Relaxed structures from a DFT study of NH2NH adsorbed on Mo(110)

They can include metastable forms and reference structures, such as a clean host or a free molecule. Learned potentials proposed many of the starting structures, and made any amorphous part.

A slab (H3Mo64N2), relaxed in rev-vdW-DF2 with the first 32 atoms held:
69
Lattice="10.9074 0 0 -3.6358 10.2836 0 0 0 22.5" pbc="T T F"
Mo 0 0 6
Mo 2.727 0 6
Mo 5.454 0 6
Mo 8.181 0 6
Mo -0.909 2.571 6
Mo 1.818 2.571 6
Mo 4.545 2.571 6
Mo 7.272 2.571 6
Mo -1.818 5.142 6
Mo 0.909 5.142 6
Mo 3.636 5.142 6
Mo 6.363 5.142 6
Mo -2.727 7.713 6
Mo 0 7.713 6
Mo 2.727 7.713 6
Mo 5.454 7.713 6
Mo 0.909 1.285 8.226
Mo 3.636 1.285 8.226
Mo 6.363 1.285 8.226
Mo 9.089 1.285 8.226
Mo 0 3.856 8.226
Mo 2.727 3.856 8.226
Mo 5.454 3.856 8.226
Mo 8.181 3.856 8.226
Mo -0.909 6.427 8.226
Mo 1.818 6.427 8.226
Mo 4.545 6.427 8.226
Mo 7.272 6.427 8.226
Mo -1.818 8.998 8.226
Mo 0.909 8.998 8.226
Mo 3.636 8.998 8.226
Mo 6.363 8.998 8.226
Mo -0.915 10.264 10.439
Mo 0.001 0 10.463
Mo 5.443 0.001 10.454
Mo 8.18 0.003 10.454
Mo -0.906 2.575 10.46
Mo 1.827 2.561 10.478
Mo 4.54 2.575 10.489
Mo 7.271 2.581 10.463
Mo -1.816 5.142 10.461
Mo 0.909 5.139 10.452
Mo 3.648 5.137 10.474
Mo 6.378 5.147 10.45
Mo -0.002 7.709 10.456
Mo 2.725 7.715 10.452
Mo 5.455 7.715 10.465
Mo 8.179 7.713 10.466
Mo 0.893 1.286 12.587
Mo 6.412 1.265 12.59
Mo 9.1 1.286 12.605
Mo 0.027 3.848 12.608
Mo 8.143 3.858 12.603
Mo -0.909 6.423 12.589
Mo 1.835 6.435 12.6
Mo 7.276 6.414 12.61
Mo 4.556 6.471 12.576
Mo -1.826 8.991 12.601
Mo 0.902 9.019 12.597
Mo 3.633 9.012 12.602
Mo 6.371 8.999 12.599
Mo 3.687 1.233 12.664
Mo 5.464 3.802 12.683
Mo 2.689 3.944 12.655
N 4.005 3.527 14.31
N 3.841 2.14 14.741
H 3.987 4.157 15.123
H 4.661 1.817 15.274
H 2.994 2.045 15.32

A slab (H3Mo64N2), relaxed in rev-vdW-DF2 with the first 32 atoms held:
69
Lattice="10.9074 0 0 -3.6358 10.2836 0 0 0 22.5" pbc="T T F"
Mo 0 0 6
Mo 2.727 0 6
Mo 5.454 0 6
Mo 8.181 0 6
Mo -0.909 2.571 6
Mo 1.818 2.571 6
Mo 4.545 2.571 6
Mo 7.272 2.571 6
Mo -1.818 5.142 6
Mo 0.909 5.142 6
Mo 3.636 5.142 6
Mo 6.363 5.142 6
Mo -2.727 7.713 6
Mo 0 7.713 6
Mo 2.727 7.713 6
Mo 5.454 7.713 6
Mo 0.909 1.285 8.226
Mo 3.636 1.285 8.226
Mo 6.363 1.285 8.226
Mo 9.089 1.285 8.226
Mo 0 3.856 8.226
Mo 2.727 3.856 8.226
Mo 5.454 3.856 8.226
Mo 8.181 3.856 8.226
Mo -0.909 6.427 8.226
Mo 1.818 6.427 8.226
Mo 4.545 6.427 8.226
Mo 7.272 6.427 8.226
Mo -1.818 8.998 8.226
Mo 0.909 8.998 8.226
Mo 3.636 8.998 8.226
Mo 6.363 8.998 8.226
Mo 4.536 2.549 10.425
Mo -2.709 7.729 10.425
Mo 2.728 7.712 10.445
Mo 2.725 0.001 10.462
Mo -0.907 2.57 10.451
Mo 1.821 2.569 10.461
Mo 7.262 2.572 10.467
Mo 0.91 5.143 10.459
Mo 3.646 5.133 10.478
Mo 6.355 5.147 10.495
Mo -1.822 5.151 10.467
Mo 0.001 7.717 10.458
Mo 5.465 7.706 10.478
Mo -3.633 10.282 10.461
Mo 1.814 10.282 10.458
Mo 4.544 10.283 10.459
Mo 0.906 1.288 12.595
Mo 3.655 1.306 12.602
Mo 6.346 1.338 12.6
Mo 9.101 1.26 12.61
Mo 2.753 3.843 12.594
Mo 8.293 3.777 12.583
Mo 0.028 3.855 12.609
Mo -0.964 6.426 12.601
Mo 1.813 6.419 12.601
Mo -1.831 8.974 12.602
Mo 0.906 9.001 12.587
Mo 3.642 9.007 12.601
Mo 6.384 8.979 12.593
Mo 5.515 3.862 12.687
Mo 7.289 6.368 12.687
Mo 4.393 6.535 12.697
N 6.231 5.236 14.262
N 5.101 6.036 14.757
H 6.769 4.857 15.053
H 4.454 5.459 15.311
H 5.431 6.839 15.31

A slab (H3Mo64N2), relaxed in rev-vdW-DF2 with the first 32 atoms held:
69
Lattice="10.9074 0 0 -3.6358 10.2836 0 0 0 22.5" pbc="T T F"
Mo 0 0 6
Mo 2.727 0 6
Mo 5.454 0 6
Mo 8.181 0 6
Mo -0.909 2.571 6
Mo 1.818 2.571 6
Mo 4.545 2.571 6
Mo 7.272 2.571 6
Mo -1.818 5.142 6
Mo 0.909 5.142 6
Mo 3.636 5.142 6
Mo 6.363 5.142 6
Mo -2.727 7.713 6
Mo 0 7.713 6
Mo 2.727 7.713 6
Mo 5.454 7.713 6
Mo 0.909 1.285 8.226
Mo 3.636 1.285 8.226
Mo 6.363 1.285 8.226
Mo 9.089 1.285 8.226
Mo 0 3.856 8.226
Mo 2.727 3.856 8.226
Mo 5.454 3.856 8.226
Mo 8.181 3.856 8.226
Mo -0.909 6.427 8.226
Mo 1.818 6.427 8.226
Mo 4.545 6.427 8.226
Mo 7.272 6.427 8.226
Mo -1.818 8.998 8.226
Mo 0.909 8.998 8.226
Mo 3.636 8.998 8.226
Mo 6.363 8.998 8.226
Mo 1.81 2.548 10.425
Mo 0 7.713 10.444
Mo 5.472 7.728 10.425
Mo 10.906 0.001 10.462
Mo -0.906 2.569 10.46
Mo 4.535 2.572 10.467
Mo 7.273 2.57 10.451
Mo -1.817 5.143 10.459
Mo 0.919 5.134 10.478
Mo 3.628 5.147 10.496
Mo 6.359 5.151 10.467
Mo -2.726 7.716 10.458
Mo 2.738 7.706 10.478
Mo -0.912 10.282 10.458
Mo 1.817 10.282 10.459
Mo 4.547 10.281 10.461
Mo 0.927 1.306 12.602
Mo 3.619 1.338 12.6
Mo 6.374 1.26 12.609
Mo 9.087 1.288 12.595
Mo 0.025 3.843 12.593
Mo 5.567 3.777 12.583
Mo 8.209 3.853 12.609
Mo -0.914 6.419 12.602
Mo 7.217 6.426 12.6
Mo -1.82 9 12.587
Mo 0.915 9.006 12.602
Mo 3.657 8.979 12.594
Mo 6.349 8.973 12.602
Mo 2.789 3.859 12.687
Mo 4.563 6.367 12.687
Mo 1.665 6.535 12.697
N 3.504 5.235 14.261
N 2.374 6.034 14.757
H 4.042 4.853 15.052
H 1.727 5.455 15.309
H 2.704 6.836 15.31
